Relaxed crystal structures

Ba3SbBO3 (P63/mmc), relaxed in HSEsol:
{"group": "P6_3/mmc", "cell": {"a": 5.53, "c": 14.461}, "sites": [["Ba", "2b", 0, 0, 0.25], ["Ba", "4f", "1/3", "2/3", 0.6098], ["Sb", "2a", 0, 0, 0], ["B", "2c", "1/3", "2/3", 0.25], ["O", "6h", 0.4777, 0.9554, 0.25]]}

Ba24IrSb7(BO3)8 (P-3m1), relaxed in HSEsol:
{"group": "P-3m1", "cell": {"a": 11.021, "c": 14.304}, "sites": [["Ir", "1a", 0, 0, 0], ["Sb", "3e", 0.5, 0, 0], ["Sb", "1b", 0, 0, 0.5], ["Sb", "3f", 0.5, 0, 0.5], ["Ba", "2c", 0, 0, 0.2447], ["Ba", "6i", 0.5015, 0.4985, 0.2469], ["Ba", "6i", 0.1596, 0.8404, 0.8969], ["Ba", "6i", 0.1671, 0.8329, 0.6115], ["Ba", "2d", "1/3", "2/3", 0.1076], ["Ba", "2d", "1/3", "2/3", 0.389], ["B", "6i", 0.1665, 0.8335, 0.247], ["B", "2d", "1/3", "2/3", 0.7554], ["O", "6i", 0.2387, 0.7613, 0.248], ["O", "6i", 0.7392, 0.2608, 0.2451], ["O", "12j", 0.74, 0.7616, 0.2462]]}

Ba24Sb7H(BO3)8 (Cm), relaxed in HSEsol:
{"group": "Cm", "cell": {"a": 19.164, "b": 11.017, "c": 14.436, "beta": 89.58}, "sites": [["H", "2a", 0.1075, 0, 0.0759], ["Sb", "2a", 0.5006, 0, -0.0014], ["Sb", "4b", 0.2513, 0.2521, -0.0007], ["Sb", "2a", -0.0001, 0, 0.4984], ["Sb", "2a", 0.5, 0, 0.4997], ["Sb", "4b", 0.2503, 0.2498, 0.5005], ["Ba", "2a", 0.0034, 0, 0.2451], ["Ba", "2a", 0.5027, 0, 0.2425], ["Ba", "4b", 0.2511, 0.2499, 0.2518], ["Ba", "2a", -0.0013, 0, 0.7455], ["Ba", "2a", 0.5, 0, 0.7484], ["Ba", "4b", 0.2484, 0.2487, 0.752], ["Ba", "2a", 0.1672, 0, 0.6118], ["Ba", "2a", 0.6673, 0, 0.6098], ["Ba", "4b", 0.4152, 0.2492, 0.6092], ["Ba", "2a", 0.1606, 0, 0.9004], ["Ba", "2a", 0.6656, 0, 0.8912], ["Ba", "4b", 0.415, 0.247, 0.8888], ["Ba", "2a", 0.8317, 0, 0.1095], ["Ba", "2a", 0.3323, 0, 0.109], ["Ba", "4b", 0.0877, 0.2357, 0.1089], ["Ba", "2a", 0.8352, 0, 0.3891], ["Ba", "2a", 0.336, 0, 0.389], ["Ba", "4b", 0.0833, 0.2517, 0.3905], ["B", "2a", 0.1684, 0, 0.2546], ["B", "2a", 0.6677, 0, 0.2474], ["B", "4b", 0.4184, 0.251, 0.2473], ["B", "2a", 0.8325, 0, 0.7506], ["B", "2a", 0.332, 0, 0.7517], ["B", "4b", 0.0821, 0.2494, 0.7514], ["O", "2a", 0.2405, 0, 0.2505], ["O", "2a", 0.7401, 0, 0.2489], ["O", "4b", 0.4906, 0.2517, 0.2466], ["O", "4b", 0.1327, 0.109, 0.2584], ["O", "4b", 0.632, 0.109, 0.247], ["O", "4b", 0.3823, 0.3599, 0.2471], ["O", "4b", 0.3823, 0.1424, 0.2483], ["O", "2a", 0.7604, 0, 0.75], ["O", "2a", 0.26, 0, 0.7524], ["O", "4b", 0.5099, 0.2504, 0.75], ["O", "4b", 0.8688, 0.1086, 0.7507], ["O", "4b", 0.3684, 0.1085, 0.7511], ["O", "4b", 0.6177, 0.3596, 0.7537], ["O", "4b", 0.6184, 0.1421, 0.7503]]}

Ba24CuSb7(BO3)8 (P-3m1), relaxed in HSEsol:
{"group": "P-3m1", "cell": {"a": 11.04, "c": 14.48}, "sites": [["Ba", "2c", 0, 0, 0.2526], ["Ba", "2d", "1/3", "2/3", 0.109], ["Ba", "2d", "1/3", "2/3", 0.3898], ["Ba", "6i", 0.165, 0.835, 0.8899], ["Ba", "6i", 0.1673, 0.8327, 0.6096], ["Ba", "6i", 0.5, 0.5, 0.2491], ["Cu", "1a", 0, 0, 0], ["Sb", "1b", 0, 0, 0.5], ["Sb", "3e", 0.5, 0, 0], ["Sb", "3f", 0.5, 0, 0.5], ["B", "2d", "1/3", "2/3", 0.7521], ["B", "6i", 0.1666, 0.8334, 0.2505], ["O", "6i", 0.2389, 0.7611, 0.25], ["O", "6i", 0.261, 0.739, 0.7518], ["O", "12j", 0.0219, 0.2608, 0.2509]]}

Ba24Sb7(BO3)8Cl (Cm), relaxed in HSEsol:
{"group": "Cm", "cell": {"a": 19.117, "b": 11.062, "c": 14.612, "beta": 89.95}, "sites": [["Cl", "2a", 0.1229, 0, 0.0783], ["Sb", "2a", 0.4989, 0, 0.0004], ["Sb", "4b", 0.2521, 0.2573, -0.0027], ["Sb", "2a", -0.0005, 0, 0.5003], ["Sb", "2a", 0.4992, 0, 0.5017], ["Sb", "4b", 0.2506, 0.2509, 0.5011], ["Ba", "2a", 0.0028, 0, 0.2482], ["Ba", "2a", 0.4983, 0, 0.2502], ["Ba", "4b", 0.2502, 0.2489, 0.254], ["Ba", "2a", -0.001, 0, 0.7443], ["Ba", "2a", 0.5005, 0, 0.7498], ["Ba", "4b", 0.2494, 0.2513, 0.7495], ["Ba", "2a", 0.1675, 0, 0.609], ["Ba", "2a", 0.6669, 0, 0.6092], ["Ba", "4b", 0.416, 0.2492, 0.61], ["Ba", "2a", 0.1677, 0, 0.8861], ["Ba", "2a", 0.6668, 0, 0.8896], ["Ba", "4b", 0.4151, 0.2489, 0.8886], ["Ba", "2a", 0.8309, 0, 0.1119], ["Ba", "2a", 0.3273, 0, 0.1103], ["Ba", "4b", 0.0857, 0.2557, 0.1135], ["Ba", "2a", 0.8348, 0, 0.3901], ["Ba", "2a", 0.3341, 0, 0.3919], ["Ba", "4b", 0.0825, 0.2506, 0.3936], ["B", "2a", 0.1677, 0, 0.2638], ["B", "2a", 0.6668, 0, 0.2509], ["B", "4b", 0.417, 0.2503, 0.2497], ["B", "2a", 0.8331, 0, 0.7492], ["B", "2a", 0.3335, 0, 0.7499], ["B", "4b", 0.0829, 0.2497, 0.7492], ["O", "2a", 0.2401, 0, 0.2562], ["O", "2a", 0.7391, 0, 0.252], ["O", "4b", 0.4895, 0.25, 0.2487], ["O", "4b", 0.1322, 0.1088, 0.2686], ["O", "4b", 0.6306, 0.1082, 0.2501], ["O", "4b", 0.3813, 0.3589, 0.2506], ["O", "4b", 0.3806, 0.1421, 0.2502], ["O", "2a", 0.7607, 0, 0.7483], ["O", "2a", 0.2612, 0, 0.749], ["O", "4b", 0.5106, 0.2505, 0.75], ["O", "4b", 0.8693, 0.1083, 0.7494], ["O", "4b", 0.3696, 0.1083, 0.7504], ["O", "4b", 0.619, 0.3587, 0.7489], ["O", "4b", 0.6191, 0.1421, 0.7489]]}

Ba23PbSb8(BO3)8 (P3m1), relaxed in r2SCAN:
{"group": "P3m1", "cell": {"a": 11.179, "c": 14.602}, "sites": [["Pb", "1a", 0, 0, 0.2382], ["Ba", "1a", 0, 0, 0.7516], ["Ba", "3d", 0.5007, 0.4993, 0.2513], ["Ba", "3d", 0.5006, 0.4994, 0.7497], ["Sb", "1a", 0, 0, 0.01], ["Sb", "1a", 0, 0, 0.5042], ["Sb", "3d", 0.4999, 0.5001, -0.0003], ["Sb", "3d", 0.4998, 0.5002, 0.4994], ["Ba", "3d", 0.1675, 0.8325, 0.6104], ["Ba", "3d", 0.168, 0.832, 0.8914], ["Ba", "3d", 0.8328, 0.1672, 0.1104], ["Ba", "3d", 0.8395, 0.1605, 0.3875], ["Ba", "1b", "1/3", "2/3", 0.1104], ["Ba", "1b", "1/3", "2/3", 0.3902], ["Ba", "1c", "2/3", "1/3", 0.6066], ["Ba", "1c", "2/3", "1/3", 0.8902], ["B", "3d", 0.1662, 0.8338, 0.2478], ["B", "1c", "2/3", "1/3", 0.2511], ["B", "3d", 0.8335, 0.1665, 0.7511], ["B", "1b", "1/3", "2/3", 0.7515], ["O", "3d", 0.238, 0.762, 0.2496], ["O", "3d", 0.7385, 0.2615, 0.2508], ["O", "6e", 0.7394, 0.7622, 0.247], ["O", "3d", 0.7617, 0.2383, 0.7495], ["O", "3d", 0.2615, 0.7385, 0.7514], ["O", "6e", 0.2609, 0.2381, 0.7521]]}

Ba24InSb7(BO3)8 (P-3m1), relaxed in r2SCAN:
{"group": "P-3m1", "cell": {"a": 11.177, "c": 14.781}, "sites": [["In", "1a", 0, 0, 0], ["Sb", "3e", 0.5, 0, 0], ["Sb", "1b", 0, 0, 0.5], ["Sb", "3f", 0.5, 0, 0.5], ["Ba", "2c", 0, 0, 0.2552], ["Ba", "6i", 0.4995, 0.5005, 0.2509], ["Ba", "6i", 0.1673, 0.8327, 0.8867], ["Ba", "6i", 0.1669, 0.8331, 0.609], ["Ba", "2d", "1/3", "2/3", 0.11], ["Ba", "2d", "1/3", "2/3", 0.3902], ["B", "6i", 0.1669, 0.8331, 0.2517], ["B", "2d", "1/3", "2/3", 0.7494], ["O", "6i", 0.2388, 0.7612, 0.2506], ["O", "6i", 0.7385, 0.2615, 0.2506], ["O", "12j", 0.7378, 0.761, 0.2524]]}

Ba23HgSb8(BO3)8 (P3m1), relaxed in r2SCAN:
{"group": "P3m1", "cell": {"a": 11.146, "c": 14.783}, "sites": [["Hg", "1b", "1/3", "2/3", 0.011], ["Ba", "1a", 0, 0, 0.2577], ["Ba", "1a", 0, 0, 0.7478], ["Ba", "3d", 0.4875, 0.5125, 0.2448], ["Ba", "3d", 0.4982, 0.5018, 0.7477], ["Sb", "1a", 0, 0, 0], ["Sb", "1a", 0, 0, 0.4995], ["Sb", "3d", 0.4896, 0.5104, 0], ["Sb", "3d", 0.5029, 0.4971, 0.5053], ["Ba", "3d", 0.1652, 0.8348, 0.6083], ["Ba", "3d", 0.1642, 0.8358, 0.8895], ["Ba", "3d", 0.8359, 0.1641, 0.1166], ["Ba", "3d", 0.8273, 0.1727, 0.3886], ["Ba", "1b", "1/3", "2/3", 0.4031], ["Ba", "1c", "2/3", "1/3", 0.6134], ["Ba", "1c", "2/3", "1/3", 0.8878], ["B", "3d", 0.1643, 0.8357, 0.2614], ["B", "1c", "2/3", "1/3", 0.2453], ["B", "3d", 0.8333, 0.1667, 0.7534], ["B", "1b", "1/3", "2/3", 0.7501], ["O", "3d", 0.2339, 0.7661, 0.2806], ["O", "3d", 0.7387, 0.2613, 0.2452], ["O", "6e", 0.7422, 0.763, 0.2512], ["O", "3d", 0.7612, 0.2388, 0.7589], ["O", "3d", 0.2613, 0.7387, 0.75], ["O", "6e", 0.2617, 0.2387, 0.7508]]}

Ba23HgSb8(BO3)8 (P3m1), relaxed in HSEsol:
{"group": "P3m1", "cell": {"a": 11.018, "c": 14.595}, "sites": [["Hg", "1b", "1/3", "2/3", 0.0108], ["Ba", "1a", 0, 0, 0.2573], ["Ba", "1a", 0, 0, 0.7473], ["Ba", "3d", 0.4876, 0.5124, 0.2456], ["Ba", "3d", 0.498, 0.502, 0.7479], ["Sb", "1a", 0, 0, -0.0001], ["Sb", "1a", 0, 0, 0.4992], ["Sb", "3d", 0.4882, 0.5118, 0.0002], ["Sb", "3d", 0.5031, 0.4969, 0.5054], ["Ba", "3d", 0.1653, 0.8347, 0.6081], ["Ba", "3d", 0.1639, 0.8361, 0.8894], ["Ba", "3d", 0.8358, 0.1642, 0.1165], ["Ba", "3d", 0.8275, 0.1725, 0.3887], ["Ba", "1b", "1/3", "2/3", 0.4038], ["Ba", "1c", "2/3", "1/3", 0.6136], ["Ba", "1c", "2/3", "1/3", 0.8881], ["B", "3d", 0.1643, 0.8357, 0.2617], ["B", "1c", "2/3", "1/3", 0.2454], ["B", "3d", 0.8333, 0.1667, 0.7533], ["B", "1b", "1/3", "2/3", 0.7496], ["O", "3d", 0.2343, 0.7657, 0.2811], ["O", "3d", 0.7391, 0.2609, 0.2452], ["O", "6e", 0.7426, 0.7626, 0.2512], ["O", "3d", 0.7608, 0.2392, 0.7593], ["O", "3d", 0.2609, 0.7391, 0.7495], ["O", "6e", 0.2613, 0.2392, 0.7506]]}

Ba23GeSb8(BO3)8 (P3m1), relaxed in r2SCAN:
{"group": "P3m1", "cell": {"a": 11.129, "c": 14.819}, "sites": [["Ge", "1b", "1/3", "2/3", 0.061], ["Ba", "1a", 0, 0, 0.2579], ["Ba", "1a", 0, 0, 0.7491], ["Ba", "3d", 0.4861, 0.5139, 0.245], ["Ba", "3d", 0.498, 0.502, 0.7473], ["Sb", "1a", 0, 0, -0.0007], ["Sb", "1a", 0, 0, 0.4988], ["Sb", "3d", 0.4824, 0.5176, 0.0018], ["Sb", "3d", 0.5036, 0.4964, 0.5064], ["Ba", "3d", 0.1646, 0.8354, 0.6081], ["Ba", "3d", 0.1655, 0.8345, 0.8891], ["Ba", "3d", 0.836, 0.164, 0.1168], ["Ba", "3d", 0.8268, 0.1732, 0.3884], ["Ba", "1b", "1/3", "2/3", 0.4063], ["Ba", "1c", "2/3", "1/3", 0.6142], ["Ba", "1c", "2/3", "1/3", 0.8882], ["B", "3d", 0.1638, 0.8362, 0.2632], ["B", "1c", "2/3", "1/3", 0.2445], ["B", "3d", 0.8332, 0.1668, 0.7541], ["B", "1b", "1/3", "2/3", 0.7486], ["O", "3d", 0.2328, 0.7672, 0.2858], ["O", "3d", 0.7388, 0.2612, 0.2443], ["O", "6e", 0.7425, 0.763, 0.2512], ["O", "3d", 0.7611, 0.2389, 0.7611], ["O", "3d", 0.2612, 0.7388, 0.7485], ["O", "6e", 0.262, 0.239, 0.7508]]}

Ba23HgSb8(BO3)8 (P3m1), relaxed in r2SCAN:
{"group": "P3m1", "cell": {"a": 11.208, "c": 14.553}, "sites": [["Hg", "1a", 0, 0, 0.2013], ["Ba", "1a", 0, 0, 0.7491], ["Ba", "3d", 0.5001, 0.4999, 0.2529], ["Ba", "3d", 0.5018, 0.4982, 0.7485], ["Sb", "1a", 0, 0, 0.008], ["Sb", "1a", 0, 0, 0.5066], ["Sb", "3d", 0.5002, 0.4998, -0.001], ["Sb", "3d", 0.4999, 0.5001, 0.4998], ["Ba", "3d", 0.1688, 0.8312, 0.6098], ["Ba", "3d", 0.1707, 0.8293, 0.8905], ["Ba", "3d", 0.832, 0.168, 0.1134], ["Ba", "3d", 0.8442, 0.1558, 0.3829], ["Ba", "1b", "1/3", "2/3", 0.1117], ["Ba", "1b", "1/3", "2/3", 0.3904], ["Ba", "1c", "2/3", "1/3", 0.6031], ["Ba", "1c", "2/3", "1/3", 0.8902], ["B", "3d", 0.168, 0.832, 0.2475], ["B", "1c", "2/3", "1/3", 0.2508], ["B", "3d", 0.8338, 0.1662, 0.7514], ["B", "1b", "1/3", "2/3", 0.751], ["O", "3d", 0.2399, 0.7601, 0.25], ["O", "3d", 0.7384, 0.2616, 0.2504], ["O", "6e", 0.7332, 0.7586, 0.2464], ["O", "3d", 0.7622, 0.2378, 0.749], ["O", "3d", 0.2617, 0.7383, 0.7511], ["O", "6e", 0.2601, 0.2374, 0.7527]]}

Ba23ZnSb8(BO3)8 (P3m1), relaxed in HSEsol:
{"group": "P3m1", "cell": {"a": 11.007, "c": 14.602}, "sites": [["Zn", "1b", "1/3", "2/3", 0.0109], ["Ba", "1a", 0, 0, 0.2574], ["Ba", "1a", 0, 0, 0.7468], ["Ba", "3d", 0.4873, 0.5127, 0.2456], ["Ba", "3d", 0.4978, 0.5022, 0.7488], ["Sb", "1a", 0, 0, -0.0003], ["Sb", "1a", 0, 0, 0.4989], ["Sb", "3d", 0.4821, 0.5179, 0.002], ["Sb", "3d", 0.5033, 0.4967, 0.506], ["Ba", "3d", 0.1654, 0.8346, 0.608], ["Ba", "3d", 0.1636, 0.8364, 0.8894], ["Ba", "3d", 0.8358, 0.1642, 0.1162], ["Ba", "3d", 0.8273, 0.1727, 0.3886], ["Ba", "1b", "1/3", "2/3", 0.4046], ["Ba", "1c", "2/3", "1/3", 0.6146], ["Ba", "1c", "2/3", "1/3", 0.8891], ["B", "3d", 0.1642, 0.8358, 0.2618], ["B", "1c", "2/3", "1/3", 0.2447], ["B", "3d", 0.8332, 0.1668, 0.7539], ["B", "1b", "1/3", "2/3", 0.7491], ["O", "3d", 0.2341, 0.7659, 0.2822], ["O", "3d", 0.7392, 0.2608, 0.2444], ["O", "6e", 0.7427, 0.7626, 0.2509], ["O", "3d", 0.7607, 0.2393, 0.7613], ["O", "3d", 0.2608, 0.7392, 0.7489], ["O", "6e", 0.2615, 0.2393, 0.7505]]}

Ba24Sb7(BO3)8F (Cm), relaxed in HSEsol:
{"group": "Cm", "cell": {"a": 19.182, "b": 11.007, "c": 14.444, "beta": 89.68}, "sites": [["F", "2a", 0.1128, 0, 0.0674], ["Sb", "2a", 0.5008, 0, -0.0019], ["Sb", "4b", 0.2519, 0.2532, -0.001], ["Sb", "2a", -0.0003, 0, 0.4992], ["Sb", "2a", 0.5001, 0, 0.4995], ["Sb", "4b", 0.25, 0.2494, 0.5004], ["Ba", "2a", 0.0011, 0, 0.2537], ["Ba", "2a", 0.5033, 0, 0.2406], ["Ba", "4b", 0.2509, 0.2503, 0.251], ["Ba", "2a", -0.0012, 0, 0.7463], ["Ba", "2a", 0.5001, 0, 0.7487], ["Ba", "4b", 0.2485, 0.249, 0.752], ["Ba", "2a", 0.1669, 0, 0.6121], ["Ba", "2a", 0.6669, 0, 0.6105], ["Ba", "4b", 0.4152, 0.2491, 0.6093], ["Ba", "2a", 0.1624, 0, 0.9004], ["Ba", "2a", 0.6657, 0, 0.8921], ["Ba", "4b", 0.4149, 0.2472, 0.8888], ["Ba", "2a", 0.8328, 0, 0.1097], ["Ba", "2a", 0.3331, 0, 0.1089], ["Ba", "4b", 0.0872, 0.2282, 0.1078], ["Ba", "2a", 0.8332, 0, 0.3905], ["Ba", "2a", 0.3363, 0, 0.3885], ["Ba", "4b", 0.0838, 0.2536, 0.3901], ["B", "2a", 0.168, 0, 0.2546], ["B", "2a", 0.6676, 0, 0.2467], ["B", "4b", 0.4182, 0.251, 0.2478], ["B", "2a", 0.8325, 0, 0.7503], ["B", "2a", 0.3322, 0, 0.7511], ["B", "4b", 0.0822, 0.2494, 0.7516], ["O", "2a", 0.24, 0, 0.2502], ["O", "2a", 0.7399, 0, 0.249], ["O", "4b", 0.4903, 0.2523, 0.2467], ["O", "4b", 0.132, 0.1087, 0.2573], ["O", "4b", 0.6319, 0.1092, 0.2462], ["O", "4b", 0.3819, 0.3597, 0.2492], ["O", "4b", 0.3823, 0.1422, 0.2479], ["O", "2a", 0.7605, 0, 0.7499], ["O", "2a", 0.2602, 0, 0.7522], ["O", "4b", 0.5101, 0.2505, 0.7502], ["O", "4b", 0.8688, 0.1087, 0.7502], ["O", "4b", 0.3685, 0.1086, 0.7504], ["O", "4b", 0.6179, 0.3596, 0.7541], ["O", "4b", 0.6184, 0.1421, 0.7504]]}

Ba17HgSb6(BO3)6 (P31m), relaxed in HSEsol:
{"group": "P31m", "cell": {"a": 9.525, "c": 14.64}, "sites": [["Hg", "1a", 0, 0, 0.0073], ["Ba", "2b", "1/3", "2/3", 0.1172], ["Ba", "1a", 0, 0, 0.401], ["Ba", "2b", "1/3", "2/3", 0.3873], ["Ba", "3c", 0.3078, 0, 0.2455], ["Ba", "3c", 0.3302, 0, 0.745], ["Ba", "3c", 0.6654, 0, 0.6077], ["Ba", "3c", 0.6584, 0, 0.8871], ["Sb", "3c", 0.307, 0, -0.0017], ["Sb", "3c", 0.3381, 0, 0.5032], ["B", "3c", 0.6561, 0, 0.2588], ["B", "1a", 0, 0, 0.7539], ["B", "2b", "1/3", "2/3", 0.7506], ["O", "3c", 0.7961, 0, 0.2806], ["O", "6d", 0.1447, 0.6577, 0.2471], ["O", "3c", 0.8547, 0, 0.7533], ["O", "6d", 0.1878, 0.6656, 0.7511]]}

Ba23HgSb8(BO3)8 (Cm), relaxed in HSEsol:
{"group": "Cm", "cell": {"a": 19.084, "b": 11.038, "c": 14.655, "beta": 89.27}, "sites": [["Sb", "2a", 0.328, 0, 0.06], ["Hg", "2a", 0.4777, 0, 0.0417], ["Sb", "4b", 0.2699, 0.2659, 0.0216], ["Sb", "2a", 0.0214, 0, 0.0263], ["Sb", "2a", 0.0223, 0, 0.525], ["Sb", "2a", 0.5249, 0, 0.5323], ["Sb", "4b", 0.2703, 0.2552, 0.5329], ["Ba", "2a", 0.0203, 0, 0.282], ["Ba", "2a", 0.0218, 0, 0.779], ["Ba", "2a", 0.5132, 0, 0.2853], ["Ba", "4b", 0.2845, 0.2197, 0.2618], ["Ba", "2a", 0.5183, 0, 0.7679], ["Ba", "4b", 0.2689, 0.247, 0.7727], ["Ba", "2a", 0.1853, 0, 0.6356], ["Ba", "4b", 0.938, 0.2433, 0.6344], ["Ba", "2a", 0.1894, 0, 0.9186], ["Ba", "4b", 0.9312, 0.2457, 0.9131], ["Ba", "2a", 0.8546, 0, 0.1421], ["Ba", "4b", 0.1078, 0.246, 0.1456], ["Ba", "2a", 0.8462, 0, 0.4124], ["Ba", "4b", 0.1123, 0.2548, 0.4151], ["Ba", "2a", 0.3533, 0, 0.4358], ["Ba", "2a", 0.6888, 0, 0.6385], ["Ba", "2a", 0.6873, 0, 0.9119], ["B", "2a", 0.186, 0, 0.2895], ["B", "4b", 0.9416, 0.2473, 0.2918], ["B", "2a", 0.6884, 0, 0.2729], ["B", "2a", 0.8529, 0, 0.7791], ["B", "4b", 0.1023, 0.2501, 0.7794], ["B", "2a", 0.3534, 0, 0.7758], ["O", "2a", 0.2539, 0, 0.3174], ["O", "4b", 0.9073, 0.3518, 0.3151], ["O", "2a", 0.7605, 0, 0.2742], ["O", "4b", 0.1513, 0.3919, 0.2725], ["O", "4b", 1.0137, 0.2484, 0.2794], ["O", "4b", 0.6516, 0.3916, 0.2746], ["O", "4b", 0.4043, 0.3585, 0.2783], ["O", "2a", 0.7805, 0, 0.7794], ["O", "4b", 0.1379, 0.3591, 0.7816], ["O", "2a", 0.281, 0, 0.7743], ["O", "4b", 0.8898, 0.3914, 0.7757], ["O", "4b", 0.0298, 0.2503, 0.7793], ["O", "4b", 0.8893, 0.1083, 0.7787], ["O", "4b", 0.1387, 0.142, 0.7775]]}

Ba23HgSb8(BO3)8 (P3m1), relaxed in HSEsol:
{"group": "P3m1", "cell": {"a": 11.026, "c": 14.889}, "sites": [["Hg", "1b", "1/3", "2/3", 0.9367], ["Ba", "1a", 0, 0, 0.2615], ["Ba", "1a", 0, 0, 0.7289], ["Ba", "3d", 0.4889, 0.5111, 0.2803], ["Ba", "3d", 0.4982, 0.5018, 0.7468], ["Sb", "1a", 0, 0, 0.009], ["Sb", "1a", 0, 0, 0.4992], ["Sb", "3d", 0.4867, 0.5133, -0.0089], ["Sb", "3d", 0.5068, 0.4932, 0.5085], ["Ba", "3d", 0.1728, 0.8272, 0.6019], ["Ba", "3d", 0.1546, 0.8454, 0.8836], ["Ba", "3d", 0.8326, 0.1674, 0.1246], ["Ba", "3d", 0.8309, 0.1691, 0.3966], ["Ba", "1b", "1/3", "2/3", 0.1387], ["Ba", "1c", "2/3", "1/3", 0.6144], ["Ba", "1c", "2/3", "1/3", 0.8821], ["B", "3d", 0.1631, 0.8369, 0.2523], ["B", "1c", "2/3", "1/3", 0.2557], ["B", "3d", 0.8339, 0.1661, 0.7495], ["B", "1b", "1/3", "2/3", 0.7413], ["O", "3d", 0.2344, 0.7656, 0.2463], ["O", "3d", 0.7391, 0.2609, 0.255], ["O", "6e", 0.7445, 0.763, 0.2557], ["O", "3d", 0.7615, 0.2385, 0.7569], ["O", "3d", 0.2609, 0.7391, 0.7418], ["O", "6e", 0.2599, 0.2383, 0.7466]]}
